Relaxed point defects in DyRu2Si2 (I4/mmm)

Each is one defect in a periodic cell, named by the atoms that it adds and removes. Nearby atoms may have rearranged, and its site needn't be the most stable one. Unless it was free, the lattice is the bulk crystal's, which may come from another functional.

One interstitial H atom (Dy2HRu4Si4), relaxed in r2SCAN with the lattice free:
11
Lattice="4.19 4.1752 0 -8.3801 -8.3504 9.4949 14.6681 10.435 -14.2423" pbc="T T T"
Ru 8.379 6.193 -7.157
Ru 10.474 8.281 -7.176
Si 8.32 4.12 -6.021
Dy 6.249 2.089 -4.724
Ru 4.189 2.018 -2.308
Ru 6.284 4.105 -2.349
H 4.189 2.018 -0.643
Si 2.074 2.044 1.255
Si 0.058 -0.085 3.474
Dy -2.061 -2.229 4.771
Si -4.175 -4.269 6.002
